Relaxed structures: Fm-3m PtIn2(110) on Pm-3n Nb3Pt(110)

4 cells of PtIn2(110) on 3 of Nb3Pt(110), with [1-10] along [1-11]; the film is strained by −1.1% and −1.1% in the plane and +1.4% along its normal. The learned potential PET-MAD placed the film on the substrate, for up to three pairs of terminations. DFT then relaxed up to 6 Å on each side of the interface, with the rest of the substrate held and the rest of the film rigid, and the same atoms of each slab alone.

The interface (48 In, 72 Nb and 48 Pt atoms), relaxed in r2SCAN+rVV10:
168
Lattice="5.1591 7.2961 0 -10.3182 7.2961 0 0 0 40.32" pbc="T T F"
Nb 0.029 2.618 6.846
Nb -7.711 8.31 6.84
Nb -2.552 8.31 6.84
Nb 2.607 8.31 6.84
Nb -5.13 9.914 6.846
Nb 0.029 9.914 6.846
Pt 0.007 0.015 7.699
Pt -2.571 3.623 7.692
Pt -5.152 7.311 7.699
Pt 0.007 7.311 7.699
Pt -7.73 10.919 7.692
Pt -2.571 10.919 7.692
Nb -5.161 4.519 8.443
Nb -0.001 4.519 8.443
Nb -7.743 6.427 8.44
Nb -2.584 6.427 8.44
Nb 2.575 6.427 8.44
Nb -5.161 11.815 8.443
Nb -1.284 1.83 9.466
Nb -9.023 9.117 9.466
Nb -6.443 9.126 9.466
Nb -3.864 9.117 9.466
Nb -1.284 9.126 9.466
Nb 1.295 9.117 9.466
Nb -2.584 4.619 10.275
Nb 2.575 4.619 10.275
Nb -5.163 6.319 10.287
Nb -0.004 6.319 10.287
Nb -2.584 11.915 10.275
Nb -5.163 13.615 10.287
Pt -5.157 3.664 11.232
Pt 0.003 3.664 11.232
Pt -7.738 7.28 11.228
Pt -2.579 7.28 11.228
Pt 2.58 7.28 11.228
Pt -5.157 10.96 11.232
Nb 0 0.912 12.124
Nb -2.579 2.736 12.124
Nb -5.159 8.208 12.124
Nb 0 8.208 12.124
Nb -7.739 10.032 12.124
Nb -2.579 10.032 12.124
Nb -6.449 5.472 13.036
Nb -3.869 5.472 13.036
Nb -1.29 5.472 13.036
Nb 1.29 5.472 13.036
Nb 3.869 5.472 13.036
Nb -3.869 12.768 13.036
Nb 0 2.736 13.948
Nb -7.739 8.208 13.948
Nb -2.579 8.208 13.948
Nb 2.579 8.208 13.948
Nb -5.159 10.032 13.948
Nb 0 10.032 13.948
Pt 0 0 14.86
Pt -2.579 3.648 14.86
Pt 2.579 3.648 14.86
Pt -5.159 7.296 14.86
Pt 0 7.296 14.86
Pt -2.579 10.944 14.86
Nb -5.17 4.571 15.786
Nb 0.014 4.59 15.751
Nb 2.561 6.339 15.761
Nb -7.725 6.376 15.778
Nb -2.574 6.368 15.799
Nb -5.167 11.863 15.801
Nb -1.297 1.821 16.616
Nb -9.014 9.123 16.665
Nb -6.44 9.123 16.688
Nb -3.874 9.12 16.693
Nb -1.298 9.117 16.713
Nb 1.275 9.116 16.696
Nb -2.6 4.53 17.602
Nb 2.62 4.481 17.628
Nb -5.16 6.405 17.608
Nb -0.036 6.42 17.59
Nb -2.576 11.844 17.625
Nb -5.152 13.697 17.564
Pt -0.041 3.6 18.365
Pt 2.609 7.314 18.379
Pt -5.132 3.677 18.481
Pt -7.774 7.341 18.51
Pt -2.615 7.261 18.516
Pt -5.128 10.958 18.532
Nb -0.054 0.981 19.343
Nb -2.646 2.687 19.455
Nb -0.034 8.152 19.479
Nb -5.162 8.262 19.453
Nb -2.538 10.009 19.457
Nb -7.679 9.995 19.554
Nb 1.291 5.465 20.003
Nb -1.302 5.391 20.172
Nb -6.425 5.554 20.16
Nb 3.89 5.552 20.194
Nb -3.873 12.783 20.191
Nb -3.84 5.534 20.344
Pt 0.166 3.054 21.053
Pt 2.523 7.845 21.121
In 0.011 10.369 21.41
In -5.268 10.259 21.7
In -2.461 8.055 21.758
Pt -5.128 7.362 21.965
Pt -2.615 10.981 22.002
In -0.004 0.459 22.148
In -2.285 3.227 22.257
In 2.342 4.197 22.298
In 0.223 6.729 22.299
In -7.606 6.476 22.548
Pt -3.899 3.755 24.348
In -3.917 6.508 24.299
In 1.104 2.706 24.426
In 3.771 6.424 24.43
Pt -1.284 7.44 24.402
In -6.375 8.316 24.425
In 1.39 8.354 24.38
In -1.356 10.176 24.371
In -3.938 11.779 24.38
In -1.297 4.736 24.519
Pt -6.543 10.992 24.458
Pt -9.11 7.311 24.568
In -5.167 4.635 26.633
In -2.588 8.277 26.648
In -2.658 2.854 26.714
Pt -0.059 3.745 26.718
In 2.529 4.633 26.728
In -7.755 6.468 26.726
In -0.055 6.522 26.723
Pt -5.168 7.377 26.732
Pt 2.52 7.397 26.699
In -5.211 10.128 26.716
Pt -2.612 11.021 26.732
In -0.055 0.988 26.765
In 1.228 2.841 28.997
Pt -3.914 3.741 28.998
In -1.318 4.642 28.997
In -3.931 6.489 28.997
In 3.808 6.489 28.997
Pt -9.074 7.389 28.998
Pt -1.335 7.389 28.998
In -6.477 8.29 28.997
In 1.261 8.29 28.997
In -1.352 10.137 28.997
Pt -6.494 11.037 28.998
In -3.898 11.938 28.997
In -0.037 0.998 31.263
In -2.63 2.831 31.259
Pt -0.044 3.737 31.291
In -5.196 4.646 31.263
In 2.542 4.646 31.263
In -7.789 6.479 31.259
In -0.05 6.479 31.259
Pt -5.203 7.385 31.291
Pt 2.535 7.385 31.291
In -2.617 8.294 31.263
In -5.209 10.127 31.259
Pt -2.624 11.033 31.291
Pt -3.913 3.737 33.461
Pt -9.072 7.386 33.461
Pt -1.334 7.386 33.461
Pt -6.493 11.034 33.461
In 1.26 2.816 33.599
In -1.347 4.658 33.596
In -3.899 6.464 33.599
In 3.84 6.463 33.599
In -6.506 8.306 33.596
In 1.232 8.306 33.596
In -1.319 10.111 33.599
In -3.927 11.954 33.596

The strained slab of Fm-3m PtIn2(110) alone (48 In and 24 Pt atoms), relaxed in r2SCAN+rVV10:
72
Lattice="5.1591 7.2961 0 -10.3182 7.2961 0 0 0 25.6" pbc="T T F"
In -0.04 0.998 7
In -2.619 2.821 7
In -5.199 4.646 7
In 2.539 4.646 7
In -7.778 6.47 7
In -0.04 6.47 7
In -2.62 8.294 7
In -5.199 10.118 7
Pt -0.04 3.734 7.176
Pt -5.199 7.382 7.176
Pt 2.539 7.382 7.176
Pt -2.62 11.03 7.176
Pt -3.91 3.734 9.305
Pt -9.069 7.382 9.305
Pt -1.33 7.382 9.305
Pt -6.489 11.03 9.305
In 1.228 2.837 9.385
In -1.309 4.631 9.385
In -3.931 6.485 9.385
In 3.808 6.485 9.385
In -6.468 8.28 9.385
In 1.27 8.28 9.385
In -1.351 10.133 9.385
In -3.889 11.928 9.385
In -0.011 0.978 11.641
In -2.65 2.844 11.641
In -5.17 4.626 11.641
In 2.568 4.626 11.641
In -7.809 6.492 11.641
In -0.07 6.492 11.641
In -2.591 8.274 11.641
In -5.229 10.14 11.641
Pt -0.041 3.735 11.653
Pt -5.2 7.383 11.653
Pt 2.539 7.383 11.653
Pt -2.62 11.031 11.653
In 1.232 2.835 13.934
Pt -3.91 3.736 13.934
In -1.314 4.636 13.934
In -3.927 6.483 13.934
In 3.812 6.483 13.934
Pt -9.069 7.384 13.934
Pt -1.331 7.384 13.934
In -6.473 8.284 13.934
In 1.266 8.284 13.934
In -1.347 10.131 13.934
Pt -6.49 11.032 13.934
In -3.893 11.933 13.934
In -0.033 0.992 16.199
In -2.625 2.825 16.196
Pt -0.04 3.731 16.228
In -5.192 4.64 16.199
In 2.546 4.64 16.199
In -7.784 6.473 16.196
In -0.046 6.473 16.196
Pt -5.199 7.379 16.228
Pt 2.539 7.379 16.228
In -2.613 8.288 16.199
In -5.205 10.121 16.196
Pt -2.62 11.027 16.228
Pt -3.909 3.732 18.398
Pt -9.068 7.38 18.398
Pt -1.33 7.38 18.398
Pt -6.489 11.028 18.398
In 1.264 2.81 18.535
In -1.343 4.652 18.532
In -3.895 6.458 18.535
In 3.844 6.458 18.535
In -6.502 8.3 18.532
In 1.236 8.3 18.532
In -1.315 10.106 18.535
In -3.923 11.948 18.532

The interface (48 In, 72 Nb and 48 Pt atoms), relaxed in r2SCAN+rVV10:
168
Lattice="5.1591 7.2961 0 -10.3182 7.2961 0 0 0 40.32" pbc="T T F"
Nb -5.161 4.402 6.917
Nb -0.002 4.402 6.917
Nb -7.74 6.551 6.912
Nb -2.581 6.551 6.912
Nb 2.578 6.551 6.912
Nb -5.161 11.698 6.917
Nb -1.29 1.823 7.776
Nb -9.027 9.116 7.78
Nb -6.449 9.119 7.776
Nb -3.868 9.116 7.78
Nb -1.29 9.119 7.776
Nb 1.291 9.116 7.78
Nb -2.579 4.573 8.425
Nb 2.58 4.573 8.425
Nb -5.159 6.372 8.425
Nb 0 6.372 8.425
Nb -2.579 11.869 8.425
Nb -5.159 13.668 8.425
Pt -5.159 3.697 9.58
Pt 0 3.697 9.58
Pt -7.738 7.244 9.585
Pt -2.579 7.244 9.585
Pt 2.581 7.244 9.585
Pt -5.159 10.993 9.58
Nb -0.002 0.901 10.348
Nb -2.584 2.747 10.348
Nb -5.161 8.197 10.348
Nb -0.002 8.197 10.348
Nb -7.743 10.043 10.348
Nb -2.584 10.043 10.348
Nb -6.445 5.47 11.302
Nb -3.866 5.467 11.301
Nb -1.286 5.47 11.302
Nb 1.293 5.467 11.301
Nb -6.445 12.766 11.302
Nb -3.866 12.763 11.301
Nb 0 2.736 12.208
Nb -7.739 8.208 12.208
Nb -2.579 8.208 12.208
Nb 2.579 8.208 12.208
Nb -5.159 10.032 12.208
Nb 0 10.032 12.208
Pt 0 0 13.12
Pt -2.579 3.648 13.12
Pt 2.579 3.648 13.12
Pt -5.159 7.296 13.12
Pt 0 7.296 13.12
Pt -2.579 10.944 13.12
Nb -5.159 4.56 14.032
Nb 0 4.56 14.032
Nb -7.739 6.384 14.032
Nb -2.579 6.384 14.032
Nb 2.579 6.384 14.032
Nb -5.159 11.856 14.032
Nb -1.29 1.824 14.944
Nb 1.29 1.824 14.944
Nb -6.449 9.12 14.944
Nb -3.869 9.12 14.944
Nb -1.29 9.12 14.944
Nb 1.29 9.12 14.944
Nb -2.579 4.576 15.905
Nb 2.583 4.566 15.872
Nb -5.161 6.368 15.905
Nb -0.013 6.396 15.888
Nb -2.569 11.845 15.887
Nb -5.166 13.675 15.872
Pt -5.154 3.671 16.789
Pt -0.003 3.676 16.788
Pt -7.739 7.271 16.789
Pt -2.587 7.273 16.79
Pt 2.582 7.292 16.772
Pt -5.165 10.948 16.773
Nb 0 0.983 17.607
Nb -2.592 2.699 17.63
Nb -5.151 8.244 17.633
Nb -0.009 8.288 17.645
Nb -7.742 9.961 17.607
Nb -2.574 9.953 17.643
Nb -6.48 5.431 18.642
Nb -1.261 5.514 18.648
Nb 1.297 5.466 18.589
Nb 3.868 5.476 18.624
Nb -3.879 12.778 18.586
Nb -3.87 5.471 18.683
Nb 2.573 8.116 19.464
Nb -5.158 10.123 19.463
Nb 0.015 2.821 19.569
Nb -7.759 8.127 19.576
Nb -2.533 8.084 19.554
Nb -0.052 10.158 19.554
Pt -0.021 0.099 20.098
Pt -2.407 3.535 20.13
Pt -5.337 7.404 20.132
Pt -7.715 10.853 20.092
Pt 0.163 7.421 20.198
Pt -2.75 10.823 20.195
Pt -3.868 5.474 21.475
In 1.075 5.035 21.727
In -3.708 13.164 21.723
Pt 3.838 5.497 21.805
Pt 1.281 1.846 21.92
Pt -1.292 9.134 21.99
In -6.267 4.604 22.054
In -1.488 6.383 22.072
In -3.912 8.484 22.124
In 1.315 9.807 22.139
In -1.27 0.967 22.257
In -6.486 10.025 22.269
In -2.669 4.577 24.21
Pt -7.732 5.497 24.206
Pt -0.027 5.474 24.214
In 2.592 6.316 24.243
In -5.089 6.4 24.203
In 0.076 2.771 24.275
In -7.832 8.199 24.268
In -0.059 8.222 24.34
In -2.533 10.048 24.335
In -5.197 11.96 24.25
Pt 2.575 9.12 24.424
Pt -5.167 9.152 24.42
In -6.481 4.619 26.543
In 1.249 4.605 26.547
In -9.004 6.371 26.544
In -1.277 6.36 26.546
In -1.294 0.928 26.607
Pt 1.282 1.84 26.609
In -3.873 2.751 26.613
Pt -3.88 5.489 26.566
Pt 3.86 5.489 26.591
In -3.885 8.226 26.612
Pt -1.299 9.138 26.628
In -6.46 10.048 26.603
Pt -2.589 1.841 28.874
In 0.008 2.741 28.873
In -2.605 4.588 28.873
Pt -7.748 5.489 28.874
Pt -0.01 5.489 28.874
In -5.152 6.389 28.873
In 2.587 6.389 28.873
In -7.765 8.236 28.873
In -0.026 8.236 28.873
Pt -5.169 9.137 28.874
In -2.572 10.037 28.873
In -5.185 11.885 28.873
In -1.304 0.93 31.135
In -3.871 2.745 31.139
In -6.463 4.578 31.135
In 1.275 4.578 31.135
In -9.03 6.393 31.139
In -1.291 6.393 31.139
In -3.884 8.226 31.135
In -6.45 10.041 31.139
Pt 1.281 1.836 31.167
Pt -3.878 5.484 31.167
Pt 3.861 5.484 31.167
Pt -1.298 9.133 31.167
Pt -2.588 1.837 33.337
Pt -7.747 5.485 33.337
Pt -0.008 5.485 33.337
Pt -5.167 9.133 33.337
In -0.022 2.757 33.471
In -2.573 4.563 33.474
In -5.181 6.405 33.471
In 2.558 6.405 33.471
In -7.733 8.211 33.474
In 0.006 8.211 33.474
In -2.601 10.053 33.471
In -5.153 11.859 33.474

The interface (48 In, 72 Nb and 48 Pt atoms), relaxed in r2SCAN+rVV10:
168
Lattice="5.1591 7.2961 0 -10.3182 7.2961 0 0 0 40.32" pbc="T T F"
Nb -1.29 1.814 6.951
Nb 1.291 1.826 6.952
Nb -6.449 9.11 6.951
Nb -3.868 9.122 6.952
Nb -1.29 9.11 6.951
Nb 1.291 9.122 6.952
Nb -2.574 4.58 7.659
Nb 2.585 4.58 7.659
Nb -5.156 6.351 7.663
Nb 0.003 6.351 7.663
Nb -2.574 11.876 7.659
Nb -5.156 13.647 7.663
Pt -5.163 3.736 8.454
Pt -0.004 3.736 8.454
Pt -7.745 7.199 8.452
Pt -2.586 7.199 8.452
Pt 2.573 7.199 8.452
Pt -5.163 11.032 8.454
Nb -0.005 0.879 9.427
Nb -2.584 2.762 9.426
Nb -5.164 8.175 9.427
Nb -0.005 8.175 9.427
Nb -7.743 10.058 9.426
Nb -2.584 10.058 9.426
Nb -6.443 5.473 10.355
Nb -3.864 5.465 10.352
Nb -1.284 5.473 10.355
Nb 1.295 5.465 10.352
Nb -6.443 12.769 10.355
Nb -3.864 12.761 10.352
Nb -0.004 2.745 11.211
Nb -7.745 8.198 11.21
Nb -2.586 8.198 11.21
Nb 2.573 8.198 11.21
Nb -5.163 10.041 11.211
Nb -0.004 10.041 11.211
Pt 0 0 12.146
Pt -2.579 3.648 12.146
Pt 2.579 3.648 12.146
Pt -5.159 7.296 12.146
Pt 0 7.296 12.146
Pt -2.579 10.944 12.146
Nb -5.159 4.56 13.058
Nb 0 4.56 13.058
Nb -7.739 6.384 13.058
Nb -2.579 6.384 13.058
Nb 2.579 6.384 13.058
Nb -5.159 11.856 13.058
Nb -1.29 1.824 13.97
Nb 1.29 1.824 13.97
Nb -6.449 9.12 13.97
Nb -3.869 9.12 13.97
Nb -1.29 9.12 13.97
Nb 1.29 9.12 13.97
Nb -2.579 4.56 14.882
Nb 2.579 4.56 14.882
Nb -5.159 6.384 14.882
Nb 0 6.384 14.882
Nb -2.579 11.856 14.882
Nb -5.159 13.68 14.882
Pt -5.161 3.648 15.798
Pt 0.007 3.639 15.826
Pt -7.738 7.306 15.816
Pt -2.576 7.312 15.79
Pt 2.565 7.294 15.804
Pt -5.157 10.939 15.798
Nb -0.013 0.934 16.727
Nb -2.554 2.727 16.678
Nb -5.144 8.241 16.681
Nb -0.014 8.246 16.694
Nb -7.731 9.979 16.735
Nb -2.584 10.017 16.712
Nb -6.465 5.465 17.631
Nb -3.862 5.493 17.571
Nb -1.298 5.515 17.613
Nb -6.43 12.735 17.598
Nb -3.869 12.767 17.609
Nb 1.276 5.441 17.661
Nb 2.547 8.287 18.493
Nb -5.154 9.978 18.53
Nb 0.002 10.046 18.517
Nb -0.005 2.678 18.6
Nb -7.722 8.14 18.594
Nb -2.558 8.238 18.557
Pt -2.578 3.684 19.252
Pt -5.159 7.243 19.282
Pt -10.235 7.285 19.361
Pt 0.012 7.372 19.363
Pt -7.772 10.797 19.389
Pt -2.604 11.002 19.354
Nb 2.664 6.261 20.046
Nb -4.936 4.714 20.22
Nb -5.339 11.848 20.198
Nb 0.005 4.695 20.271
Nb -2.433 6.441 20.342
Nb -7.871 6.275 20.475
Pt -1.532 1.62 21.017
Pt -3.787 8.942 21.016
In -6.459 9.037 21.294
In -1.126 9.393 21.377
In 1.03 2.127 21.631
In -2.313 4.043 21.936
In 1.26 7.817 21.9
Pt 1.984 4.752 22.03
In 4.486 6.542 22.195
Pt -6.37 4.763 22.317
In -3.697 11.27 22.394
In -4.452 6.654 22.454
Pt -7.653 8.857 23.837
In 0.155 5.828 23.969
Pt 0.063 8.702 24.126
In -2.45 2.281 24.23
In -2.493 7.988 24.249
Pt -2.544 5.25 24.28
In -7.554 6.184 24.289
In -5.107 9.62 24.314
Pt -5.027 12.51 24.421
In 0.186 0.713 24.483
In -5.003 4.093 24.507
In 2.76 4.203 24.503
In -1.281 4.318 26.524
Pt 1.302 5.198 26.549
In 1.273 7.922 26.498
In -6.458 7.962 26.514
In -1.225 9.692 26.544
Pt -1.265 1.573 26.597
In 1.366 2.448 26.581
Pt -6.391 5.2 26.595
In -3.807 6.113 26.571
In 3.915 6.125 26.616
Pt -3.824 8.83 26.593
In -3.795 11.563 26.618
In 0.023 0.64 28.851
In -2.523 2.441 28.852
In -5.136 4.288 28.851
In 2.603 4.288 28.851
Pt -2.54 5.189 28.852
In -7.682 6.089 28.852
In 0.057 6.089 28.852
In -2.556 7.936 28.851
Pt -7.699 8.837 28.852
Pt 0.04 8.837 28.852
In -5.102 9.738 28.852
Pt -5.119 12.485 28.852
Pt -1.249 1.536 31.146
In 1.337 2.445 31.117
In -1.255 4.278 31.114
Pt -6.408 5.184 31.146
Pt 1.33 5.184 31.146
In -3.822 6.093 31.117
In 3.917 6.093 31.117
In -6.414 7.926 31.114
In 1.325 7.926 31.114
Pt -3.829 8.832 31.146
In -1.242 9.741 31.117
In -3.835 11.574 31.114
Pt -2.539 5.185 33.316
Pt -7.698 8.833 33.316
Pt 0.041 8.833 33.316
Pt -5.118 12.481 33.316
In -2.552 2.457 33.45
In -7.711 6.105 33.45
In 0.027 6.105 33.45
In -5.132 9.753 33.45
In 0.055 0.615 33.453
In -5.104 4.263 33.453
In 2.635 4.263 33.453
In -2.524 7.911 33.453

The slab of Pm-3n Nb3Pt(110) alone (72 Nb and 24 Pt atoms), relaxed in r2SCAN+rVV10:
96
Lattice="5.1591 7.2961 0 -10.3182 7.2961 0 0 0 26.88" pbc="T T F"
Nb -1.29 1.814 6.791
Nb 1.291 1.826 6.792
Nb -6.449 9.11 6.791
Nb -3.868 9.122 6.792
Nb -1.29 9.11 6.791
Nb 1.291 9.122 6.792
Nb -2.574 4.58 7.498
Nb 2.585 4.58 7.498
Nb -5.156 6.351 7.503
Nb 0.003 6.351 7.503
Nb -2.574 11.876 7.498
Nb -5.156 13.647 7.503
Pt -5.163 3.736 8.294
Pt -0.004 3.736 8.294
Pt -7.745 7.199 8.291
Pt -2.586 7.199 8.291
Pt 2.573 7.199 8.291
Pt -5.163 11.032 8.294
Nb -0.005 0.879 9.266
Nb -2.584 2.762 9.266
Nb -5.164 8.175 9.266
Nb -0.005 8.175 9.266
Nb -7.743 10.058 9.266
Nb -2.584 10.058 9.266
Nb -6.443 5.473 10.194
Nb -3.864 5.465 10.192
Nb -1.284 5.473 10.194
Nb 1.295 5.465 10.192
Nb -6.443 12.769 10.194
Nb -3.864 12.761 10.192
Nb -7.745 8.198 11.05
Nb -2.586 8.198 11.05
Nb 2.573 8.198 11.05
Nb -0.004 2.745 11.051
Nb -5.163 10.041 11.051
Nb -0.004 10.041 11.051
Pt 0 0 11.986
Pt -2.579 3.648 11.986
Pt 2.579 3.648 11.986
Pt -5.159 7.296 11.986
Pt 0 7.296 11.986
Pt -2.579 10.944 11.986
Nb -5.159 4.56 12.898
Nb 0 4.56 12.898
Nb -7.739 6.384 12.898
Nb -2.579 6.384 12.898
Nb 2.579 6.384 12.898
Nb -5.159 11.856 12.898
Nb -1.29 1.824 13.809
Nb 1.29 1.824 13.809
Nb -6.449 9.12 13.809
Nb -3.869 9.12 13.809
Nb -1.29 9.12 13.809
Nb 1.29 9.12 13.809
Nb -2.579 4.56 14.722
Nb 2.579 4.56 14.722
Nb -5.159 6.384 14.722
Nb 0 6.384 14.722
Nb -2.579 11.856 14.722
Nb -5.159 13.68 14.722
Pt -5.165 3.659 15.635
Pt -2.573 7.287 15.635
Pt 0.007 3.622 15.668
Pt -7.743 7.321 15.667
Pt 2.572 7.3 15.653
Pt -5.15 10.939 15.651
Nb -0.031 0.941 16.546
Nb -2.619 2.694 16.528
Nb -5.117 8.25 16.529
Nb -0.009 8.261 16.522
Nb -7.702 10.001 16.546
Nb -2.57 9.979 16.523
Nb -6.448 5.489 17.405
Nb -3.868 5.472 17.422
Nb -1.287 5.454 17.404
Nb 1.294 5.469 17.415
Nb -6.448 12.766 17.408
Nb -3.871 12.77 17.412
Nb -0.014 2.691 18.422
Nb -7.723 8.249 18.424
Nb -2.551 8.183 18.419
Nb 2.526 8.213 18.448
Nb -5.103 10.03 18.448
Nb -0.022 10.061 18.415
Pt -2.485 3.646 19.142
Pt 2.479 3.679 19.135
Pt -0.014 7.214 19.106
Pt -10.222 7.26 19.135
Pt -5.256 7.292 19.142
Pt -2.564 11.033 19.108
Nb -0.004 4.68 19.97
Nb -7.749 6.266 19.973
Nb -4.821 4.632 20.084
Nb -2.903 6.318 20.08
Nb 2.938 6.331 20.108
Nb -5.529 11.907 20.11
